Relaxed structures: amorphous Zr68Hf17Si15 oxide

A learned potential made each cell by melting and quenching, and DFT then relaxed it at 0 K.

A cell of the glass, with its volume free (Hf6O68Si5Zr23), relaxed in r2SCAN+rVV10:
102
Lattice="11.0817 0 0 0 11.0817 0 0 0 11.0817" pbc="T T T"
Zr 4.802 1.413 0.113
O 6.592 7.887 0.057
O 8.919 6.489 0.187
O 1.207 2.917 0.315
O 4.72 10.235 0.284
O 10.717 0.849 0.397
Zr 6.684 9.906 0.364
Zr 2.863 4.117 0.456
O 9.125 3.262 0.851
Zr 1.396 7.382 1.24
O 6.89 5.029 1.347
O 3.229 1.876 1.362
O 1.79 5.536 1.415
Zr 1.237 1.023 1.613
Zr 7.593 7.124 1.762
O 4.324 5.064 1.925
O 7.884 9.29 1.913
O 1.944 10.283 2.021
O 5.503 2.707 2.162
O 8.378 1.103 2.334
Si 5.769 4.3 2.309
Si 9.101 2.566 2.373
O 10.694 2.274 2.744
O 2.879 7.91 2.711
O 9.105 6.505 2.758
O 0.241 7.881 2.927
O 4.912 11.066 2.997
O 6.083 7.41 3.121
O 10.766 10.663 3.136
Hf 8.815 10.486 3.284
Zr 3.955 1.813 3.431
Hf 4.175 6.592 3.381
O 1.929 1.605 3.521
O 8.497 3.528 3.528
Zr 1.454 9.323 3.704
O 5.93 4.757 3.864
Hf 9.841 7.149 4.445
O 2.765 5.777 4.549
O 8.512 8.748 4.522
Si 5.401 10.675 4.476
Zr 0.114 1.384 4.556
O 7.026 10.965 4.566
O 3.838 3.206 4.768
O 9.284 0.686 5.006
Hf 6.79 7.732 5.116
O 5.231 9.215 5.092
O 1.186 10.828 5.138
Zr 7.526 4.177 5.229
O 8.087 6.244 5.243
O 4.581 0.7 5.361
O 4.936 6.692 5.357
O 10.784 5.668 5.472
O 0.184 8.307 5.537
O 7.109 2.247 5.611
O 2.604 8.512 5.595
Si 7.817 0.835 5.705
Zr 3.982 4.724 6.006
Zr 1.485 6.586 5.953
O 0.145 2.605 6.107
O 1.855 4.481 6.548
O 8.8 4.127 6.813
O 5.899 4.509 6.764
Zr 4.295 8.178 6.944
Zr 1.188 9.8 6.872
O 7.798 0.153 7.137
O 6.445 7.939 7.096
O 2.238 0.654 7.295
Zr 1.805 2.652 7.328
O 3.225 6.411 7.314
Zr 4.316 0.888 7.45
Zr 10.55 4.568 7.398
O 3.836 3.074 7.605
O 4.45 10.067 7.792
O 0.559 6.345 7.857
O 10.764 10.069 8.033
O 5.96 1.74 8.219
O 2.32 8.695 8.201
O 0.542 3.125 8.7
Zr 5.728 3.757 8.674
O 8.859 7.419 8.926
Zr 7.619 0.839 9.02
Hf 6.788 7.662 9.078
O 4.702 7.926 9.051
Zr 2.09 6.786 9.159
O 9.591 1.154 9.331
O 6.626 5.564 9.409
O 9.762 4.478 9.53
O 7.244 9.849 9.498
O 3.843 0.772 9.574
O 7.446 3.049 9.571
O 2.718 5.05 9.848
Zr 3.451 9.706 9.807
Hf 10.757 10.53 9.958
Si 9.787 7.451 10.247
O 1.605 10.499 10.24
Zr 10.541 2.71 10.409
O 0.281 6.983 10.414
O 4.666 3.329 10.498
Zr 8.068 4.664 10.622
O 2.642 7.982 10.826
O 9.883 8.986 10.838
O 6.752 0.845 10.985

A cell of the glass, with its volume free (Hf6O68Si5Zr23), relaxed in r2SCAN+rVV10:
102
Lattice="10.7072 0 0 0 10.7072 0 0 0 10.7072" pbc="T T T"
O 4.505 1.711 0.104
O 10.235 5.186 0.074
O 6.141 8.762 0.076
O 8.245 10.305 0.181
O 7.199 6.353 0.474
O 0.072 9.016 0.506
O 4.371 6.037 0.598
O 9.077 2.65 0.778
O 2.176 10.603 0.909
Zr 0.471 3.208 0.953
Zr 7.857 8.294 0.965
Zr 0.67 6.724 1.053
O 4.505 10.221 1.057
Zr 8.4 4.892 1.167
Zr 4.496 8.079 1.392
O 6.787 1.338 1.52
O 2.295 2.561 1.509
Hf 3.552 4.411 1.51
O 1.673 4.99 1.478
Si 0.744 10.164 1.479
O 10.68 0.898 1.551
O 2.402 7.666 1.697
O 9.288 6.907 1.88
Zr 8.653 0.779 1.972
Zr 3.638 1.081 2.154
O 6.973 4.062 2.19
O 8.696 9.502 2.527
O 10.116 4.103 2.599
O 6.265 8.477 2.631
O 4.462 3.065 2.688
O 4.246 6.319 3.036
O 0.778 9.608 3.029
Zr 6.387 2.611 3.309
O 0.66 6.929 3.278
O 3.786 9.215 3.261
O 5.257 0.804 3.502
Zr 9.807 8.118 3.583
Zr 2.404 7.842 3.812
O 8.102 1.487 3.859
O 2.629 0.927 4.091
Si 10.696 3.73 4.068
Zr 5.595 9.627 4.143
O 6.937 6.129 4.177
Si 5.345 6.315 4.227
O 10.621 2.097 4.273
O 1.455 4.27 4.392
Zr 0.644 0.207 4.926
O 9.66 9.68 4.943
O 7.029 3.64 5.085
O 5.11 7.743 5.081
O 9.56 4.161 5.197
O 9.162 7.141 5.212
O 4.806 5.227 5.368
O 1.593 9.077 5.405
O 2.65 6.734 5.467
Si 3.321 1.252 5.572
Hf 8.777 2.253 5.738
O 3.721 2.842 5.709
Zr 8.047 5.528 5.834
O 6.862 9.85 5.753
O 4.53 0.274 6.055
Zr 2.412 4.806 6.086
O 1.953 0.969 6.448
Zr 8.521 8.796 6.444
O 10.142 0.896 6.479
O 6.939 1.863 6.639
Zr 5.504 3.5 6.664
O 7.161 7.294 6.944
Zr 5.032 6.778 6.968
Zr 1.545 8.045 7.141
O 1.057 6.081 7.161
O 6.641 4.976 7.35
O 1.24 3.654 7.37
Hf 6.235 0.21 7.463
O 3.858 5.129 7.64
O 10.219 8.534 7.565
O 9.321 2.965 7.664
O 9.142 5.709 7.831
O 3.455 7.783 7.782
Zr 0.712 1.774 8.006
O 7.996 9.909 8.079
O 4.816 2.55 8.288
Hf 0.126 5.021 8.64
O 1.413 9.633 8.711
O 5.524 6.71 8.945
O 4.93 10.389 8.929
O 2.535 1.537 9.13
Zr 7.494 6.228 9.081
O 6.97 1.315 9.193
O 10.044 0.833 9.251
Hf 9.795 9.535 9.296
Zr 8.576 2.421 9.468
Zr 3.535 6.253 9.496
Si 3.814 2.496 9.559
O 0.338 3.149 9.65
O 1.438 6.398 9.697
O 8.734 7.832 9.789
Zr 3.07 10.095 9.769
O 7.861 4.319 9.866
O 3.437 4.001 10.138
O 3.515 8.237 10.251
Hf 6.136 0.129 10.664

A cell of the glass, with its volume free (Hf5O66Si5Zr23), relaxed in r2SCAN+rVV10:
99
Lattice="10.8754 0 0 0 10.8754 0 0 0 10.8754" pbc="T T T"
O 5.798 4.02 0.116
Zr 6.37 6.19 0.121
O 8.626 6.316 0.089
O 5.625 10.726 0.104
O 2.108 5.355 0.206
O 10.658 4.176 0.748
Zr 9.953 7.777 0.838
O 2.947 0.177 0.941
Zr 2.877 7.322 1.125
O 4.696 6.333 1.316
O 7.824 2.653 1.419
O 3.631 3.792 1.36
Hf 1.661 3.773 1.666
Zr 8.869 4.527 1.654
O 0.94 7.78 1.685
O 9.02 9.3 1.669
O 5.483 1.858 1.927
Hf 4.658 10.674 1.861
O 6.995 5.327 1.987
O 4.156 8.738 1.988
Zr 5.449 3.968 2.277
O 9.762 6.427 2.344
O 6.765 8.018 2.319
O 6.83 10.601 2.634
Si 7.742 9.242 2.69
O 2.142 2.495 3.071
Zr 7.563 1.674 3.242
O 1.443 5.099 3.169
Zr 5.175 7.298 3.399
O 9.069 3.994 3.484
Hf 0.504 6.888 3.563
O 2.933 7.111 3.614
O 0.985 0.229 3.722
O 4.717 5.29 3.651
O 3.733 0.414 3.755
Si 2.263 1.153 3.905
O 9.149 0.88 4.01
O 6.67 3.477 4.103
O 8.409 9.119 4.193
O 0.834 8.681 4.487
Zr 2.927 5.152 4.733
Zr 10.31 10.253 4.695
O 6.252 1.117 4.813
O 6.857 6.881 4.828
O 4.604 8.766 4.804
Zr 8.113 5.183 4.872
O 9.903 6.276 4.854
O 4.099 3.606 5.421
O 2.167 1.643 5.511
O 1.431 6.509 5.464
Zr 2.67 8.183 5.554
Hf 4.901 10.715 5.568
Zr 5.929 2.782 5.992
Zr 7.691 8.373 6.132
O 1.582 4.221 6.199
O 9.411 4.203 6.238
O 3.917 6.397 6.178
O 2.899 10.194 6.23
O 9.646 9.12 6.351
O 6.838 4.637 6.521
Zr 10.844 5.568 6.544
O 0.341 0.023 6.561
Si 1.862 0.501 6.646
O 6.332 9.882 6.673
O 4.587 1.436 6.774
O 8.661 6.672 6.976
O 7.745 2.201 7.106
Zr 3.03 3.069 7.121
Zr 5.382 5.839 7.539
O 1.968 8.12 7.57
O 6.275 7.618 7.678
O 2.167 1.367 7.982
O 4.735 3.881 7.966
Zr 8.475 4.07 8.072
Zr 10.234 9.77 8.199
O 8.195 9.09 8.284
Si 7.995 1.374 8.49
O 10.273 5.634 8.605
O 9.363 0.563 8.678
O 10.147 3.116 8.715
O 4.014 9.582 8.739
O 2.266 4.114 8.754
O 6.703 0.534 8.943
Si 2.522 8.9 8.884
Zr 6.056 9.457 8.899
O 7.235 5.425 9.045
Zr 8.45 7.164 8.951
O 1.419 10.117 9.183
O 7.76 2.636 9.546
O 4.724 6.02 9.514
Hf 0.499 4.204 9.713
O 10.141 8.256 9.697
O 4.22 2.132 9.993
Zr 2.529 0.974 10.118
Zr 3.826 4.3 10.167
O 2.614 8.011 10.223
O 6.762 8.01 10.176
Zr 6.171 1.863 10.754
O 1.52 2.544 10.771

A cell of the glass, with its volume free (Hf6O66Si5Zr22), relaxed in r2SCAN+rVV10:
99
Lattice="10.8145 0 0 0 10.8145 0 0 0 10.8145" pbc="T T T"
Zr 4.41 2.994 0.041
Si 8.327 3.793 0.047
Si 1.534 1.268 0.141
O 2.8 4.246 0.203
Zr 0.848 4.763 0.234
O 5.638 0.191 0.34
O 5.905 6.965 0.273
Zr 7.757 0.386 0.408
O 1.209 10.527 0.436
Zr 3.891 6.139 0.534
O 7.799 2.374 0.63
O 1.768 6.596 0.805
Zr 5.521 9.012 0.888
O 7.499 4.79 1.033
O 7.68 9.168 1.09
O 0.967 2.335 1.227
O 3.607 8.445 1.209
Zr 9.939 9.149 1.467
O 5.248 3.245 1.748
Zr 7.55 6.739 1.736
O 9.428 7.138 1.752
O 9.473 0.318 2.132
O 0.52 4.964 2.259
O 1.001 8.652 2.33
Zr 7.013 3.019 2.625
O 3.626 6.133 2.596
O 9.074 3.25 2.692
O 6.066 7.815 2.707
O 7.092 1.053 2.842
Hf 10.695 1.871 2.895
Zr 1.579 6.673 2.89
O 1.313 0.673 3.423
O 7.79 5.548 3.515
O 9.213 9 3.604
Zr 9.824 4.873 3.686
O 4.144 9.693 3.66
Zr 2.062 9.789 3.949
Zr 4.521 7.623 4.007
Zr 8.293 10.723 4.082
O 10.728 6.64 4.266
O 2.534 7.759 4.298
O 4.481 1.546 4.374
O 0.261 3.327 4.365
O 6.358 3.49 4.579
O 9.562 1.313 4.714
O 6.631 9.969 5.001
O 5.027 5.831 5.147
Si 5.166 2.63 5.314
Zr 9.873 8.149 5.376
Hf 4.792 10.654 5.417
Zr 7.125 5.324 5.545
O 2.251 5.375 5.519
O 0.608 9.375 5.466
O 9.014 4.35 5.631
O 7.854 7.234 5.811
O 2.844 10.405 5.777
O 4.889 8.335 5.924
Si 3.786 5.161 6.013
Hf 10.164 2.694 6.08
O 4.121 3.586 6.075
O 8.761 9.869 6.204
O 5.908 1.68 6.428
Zr 6.941 8.792 6.778
O 10.415 6.916 7.044
O 0.313 0.952 7.238
O 8.734 1.935 7.341
O 0.966 3.386 7.321
O 6.62 4.498 7.309
Zr 1.456 6.052 7.336
O 2.155 7.953 7.261
Hf 1.581 9.986 7.272
O 3.667 5.848 7.501
O 5.174 10.149 7.503
O 2.758 1.135 7.937
Si 1.387 1.979 8.04
O 6.051 7.231 7.989
Hf 6.911 2.448 8.056
Zr 4.117 8.016 8.062
O 10.747 9.36 8.251
Zr 9.204 10.741 8.259
O 8.222 8.862 8.417
Zr 9.83 7.527 8.973
O 2.759 9.665 9.032
O 7.402 0.714 9.117
O 5.2 2.124 9.17
Zr 6.592 5.745 9.219
O 0.621 5.857 9.222
Hf 4.461 0.169 9.265
O 7.634 3.85 9.401
O 0.915 1.984 9.596
O 3.225 7.165 9.718
O 5.067 9.071 9.733
O 8.349 6.474 9.802
O 5.043 4.808 10.128
O 9.428 10.568 10.329
O 10.786 8.208 10.608
O 3.169 1.302 10.732
O 9.881 3.974 10.751
Zr 1.991 8.623 10.783

A cell of the glass, with its volume free (Hf6O68Si5Zr23), relaxed in r2SCAN+rVV10:
102
Lattice="10.8261 0 0 0 10.8261 0 0 0 10.8261" pbc="T T T"
Si 10.638 7.236 0.013
Zr 4.424 6.695 0.319
O 4.65 10.119 0.316
O 3.277 3.124 0.502
O 6.293 7.66 0.606
O 2.537 5.9 0.677
Hf 1.464 4.061 0.788
O 1.726 10.684 0.831
Zr 6.685 9.612 0.959
Si 7.909 3.149 1.125
Zr 0.066 1.106 1.374
O 0.257 7.762 1.486
O 8.272 4.709 1.635
O 6.443 2.773 1.673
Zr 4.687 3.792 1.797
O 3.463 7.989 1.758
O 9.001 2.127 1.856
O 8.211 8.736 1.972
O 1.308 2.442 2.143
O 5.42 5.696 2.067
Zr 3.168 10.001 2.161
Zr 7.269 6.664 2.263
O 3.937 1.046 2.391
O 0.45 5.046 2.364
Zr 2.061 6.584 2.635
O 2.885 4.538 2.757
O 10.112 0.098 2.947
O 6.292 10.525 2.958
Zr 10.1 8.745 3.14
O 1.446 9.399 3.224
O 9.143 6.806 3.271
Hf 9.562 4.764 3.361
O 6.375 7.936 3.694
Zr 8.495 1.176 3.755
O 4.958 3.13 3.951
Zr 1.889 3.199 4.005
O 8.224 3.236 4.067
O 0.67 7.23 4.102
Si 6.87 9.444 4.063
Zr 4.707 1.017 4.189
O 10.713 3.138 4.245
O 7.141 5.602 4.208
O 3.717 9.917 4.201
O 8.405 9.834 4.278
O 3.185 7.027 4.355
O 2.792 1.622 4.87
O 6.71 1.286 5.04
Zr 6.499 3.909 5.043
Zr 2.133 8.694 5.026
O 9.824 5.178 5.332
O 10.534 9.046 5.377
O 2.216 4.448 5.485
O 9.295 1.235 5.57
O 6.31 9.381 5.611
Zr 6.397 7.157 5.706
Zr 10.328 7 5.922
O 5.335 5.449 5.968
Zr 9.846 3.269 6.155
Zr 3.317 5.891 6.179
O 8.269 7.247 6.347
O 4.662 0.762 6.427
O 1.663 10.088 6.531
O 0.672 1.814 6.58
O 7.839 3.718 6.596
O 1.543 7.049 6.639
Hf 10.427 10.745 6.566
O 4.226 7.96 6.7
Zr 2.696 0.953 6.795
Zr 6.564 0.24 6.873
O 0.232 4.364 7.586
O 8.723 10.274 7.648
O 10.21 6.888 7.946
O 6.378 7.675 7.932
O 5.47 3.658 8.074
O 3.161 5.431 8.122
O 2.622 2.33 8.184
O 9.445 2.452 8.192
Si 4.889 8.309 8.156
O 7.126 1.42 8.279
O 0.197 0.374 8.543
Hf 7.342 3.502 8.546
O 5.27 9.937 8.482
Zr 1.198 5.914 8.615
Zr 8.307 7.147 8.599
Hf 0.662 2.686 8.655
O 7.868 5.37 9.017
O 2.888 10.562 9.063
Zr 8.876 0.726 9.312
Hf 3.925 3.5 9.326
O 4.118 7.753 9.44
O 1.804 4.141 9.585
Si 4.398 0.023 9.683
O 4.712 1.575 9.659
O 0.94 7.952 9.787
Zr 1.119 9.963 9.896
O 8.041 2.782 10.386
O 9.153 7.684 10.372
O 7.475 10.574 10.375
O 0.097 5.672 10.495
O 0.185 2.499 10.636
O 4.962 4.807 10.592
O 10.147 10.627 10.763

A cell of the glass, with its volume free (Hf5O66Si5Zr23), relaxed in r2SCAN+rVV10:
99
Lattice="10.8445 0 0 0 10.8445 0 0 0 10.8445" pbc="T T T"
O 5.839 9.816 0.003
O 3.846 6.955 0.05
Hf 10.113 7.701 0.406
Zr 1.701 5.771 0.516
Zr 1.5 0.037 0.554
O 8.098 7.603 0.574
Zr 6.938 3.994 0.67
Si 9.606 2.168 0.793
Hf 4.267 8.924 0.786
O 7.971 2.021 0.931
O 2.019 1.945 1.126
O 10.524 5.825 1.066
O 10.315 0.756 1.204
O 1.287 7.699 1.186
O 3.433 10.643 1.383
Zr 4.144 1.698 1.582
O 5.047 3.624 1.656
O 10.251 3.22 1.899
O 9.831 8.897 2.014
O 2.295 4.647 2.094
O 7.839 4.604 2.24
O 5.747 8.428 2.332
O 5.749 0.997 2.485
O 1.128 10.221 2.451
O 3.316 8.21 2.618
Zr 7.854 8.391 2.568
Hf 1.28 2.985 2.714
Zr 9.561 5.17 3.071
O 8.04 10.42 3.084
Zr 1.208 8.318 3.164
O 4.931 6.164 3.256
Zr 10.115 10.798 3.264
Si 4.674 7.748 3.395
Zr 4.571 4.277 3.533
O 0.317 6.515 3.546
O 3.244 2.447 3.574
O 8.61 6.882 3.563
Zr 7.031 1.216 3.963
O 0.744 1.499 4.081
O 9.059 1.543 4.339
O 0.393 4.066 4.304
O 6.158 3.273 4.356
O 10.492 9.234 4.483
O 8.866 4.387 4.947
O 4.71 8.335 4.876
O 2.091 7.602 4.955
O 3.203 4.772 5.053
O 7.392 8.5 5.086
Zr 1.288 5.736 5.187
O 2.53 10.437 5.164
Hf 2.497 1.504 5.302
O 6.297 0.454 5.594
Zr 10.027 2.717 5.732
O 5.821 5.927 5.927
Zr 9.221 8.161 5.873
Hf 7.086 4.307 5.968
Zr 3.016 8.843 6.258
O 10.558 6.593 6.366
O 1.241 2.441 6.524
Zr 6.058 7.856 6.565
O 4.051 1.329 6.716
O 8.052 2.688 6.693
Si 5.331 0.314 6.869
O 5.329 3.67 7.014
Zr 3.986 5.282 6.956
O 3.957 7.241 7.14
O 4.873 9.624 7.062
O 9.717 9.613 7.09
O 1.917 5.436 7.162
O 7.879 7.592 7.441
O 10.024 1.626 7.668
O 10.331 4.078 7.703
O 7.7 5.013 7.836
O 1.675 9.098 7.799
O 5.948 0.79 8.3
Zr 0.259 5.887 8.268
Zr 4.775 2.588 8.626
Zr 8.547 3.287 8.641
Zr 10.099 10.713 8.622
Zr 0.927 2.704 8.697
O 2.877 2.777 8.708
O 5.779 7.243 8.891
O 4.253 4.995 9.057
Zr 7.732 6.492 9.344
O 9.722 7.024 9.304
Si 1.628 8.682 9.345
O 1.011 0.8 9.483
O 1.522 7.078 9.509
O 8.427 0.012 9.633
O 6.764 2.814 9.592
O 1.074 4.579 9.798
Si 4.89 6.25 9.862
O 9.966 2.553 10.105
O 0.235 9.29 10.084
O 8.429 4.715 10.224
O 2.76 9.419 10.23
Zr 6.709 0.643 10.334
O 4.79 1.648 10.558
O 6.14 5.691 10.735
